Relaxed surfaces of GeSSc2 (I41/amd)

Miller indices refer to the conventional cell with roughly a = 5.4 Å, c = 10.8 Å. A slab's termination, or an adsorbate's site, needn't be the most stable one. Unless it was free, the lattice is the bulk crystal's, which may come from another functional.

A (100) slab (8 Ge, 8 S and 16 Sc atoms), relaxed in r2SCAN:
32
Lattice="5.3771 0 0 0 10.7449 0 0 0 22.9657" pbc="T T F"
Ge 0 0.002 7.292
Ge 2.689 2.684 7.292
S 0 5.413 7.42
S 2.689 8.018 7.42
Sc 0 2.736 7.556
Sc 2.689 5.369 7.593
Sc 0 8.062 7.593
Sc 2.689 10.695 7.556
Sc 0 0.006 10.075
S 2.689 0.001 10.14
S 0 2.686 10.14
Sc 2.689 2.68 10.075
Sc 0 5.37 10.144
Sc 2.689 8.061 10.144
Ge 2.689 5.369 10.197
Ge 0 8.062 10.197
Sc 0 2.689 12.822
Ge 2.689 2.689 12.768
S 0 5.373 12.826
S 2.689 8.058 12.826
Ge 0 10.742 12.768
Sc 2.689 10.743 12.822
Sc 2.689 5.379 12.89
Sc 0 8.052 12.89
Sc 2.689 2.69 15.373
Sc 0 5.323 15.409
Sc 2.689 8.108 15.409
Sc 0 10.741 15.373
S 2.689 0.04 15.545
S 0 2.646 15.545
Ge 2.689 5.375 15.674
Ge 0 8.057 15.674

A (001) slab (6 Ge, 6 S and 12 Sc atoms), relaxed in r2SCAN:
24
Lattice="5.3771 0 0 0 5.3771 0 0 0 28.3566" pbc="T T F"
Ge 0 0 7.298
Sc 0 2.689 7.541
S 2.689 2.689 7.452
Sc 2.689 0 7.578
Sc 0 0 10.125
S 2.689 0 10.139
Sc 2.689 2.689 10.132
Ge 0 2.689 10.178
S 0 0 12.818
Sc 2.689 0 12.839
Ge 2.689 2.689 12.829
Sc 0 2.689 12.856
Sc 0 0 15.5
Ge 2.689 0 15.528
S 0 2.689 15.539
Sc 2.689 2.689 15.518
Ge 0 0 18.179
Sc 2.689 0 18.224
Sc 0 2.689 18.231
S 2.689 2.689 18.218
Sc 0 0 20.816
Sc 2.689 2.689 20.778
S 2.689 0 20.905
Ge 0 2.689 21.058
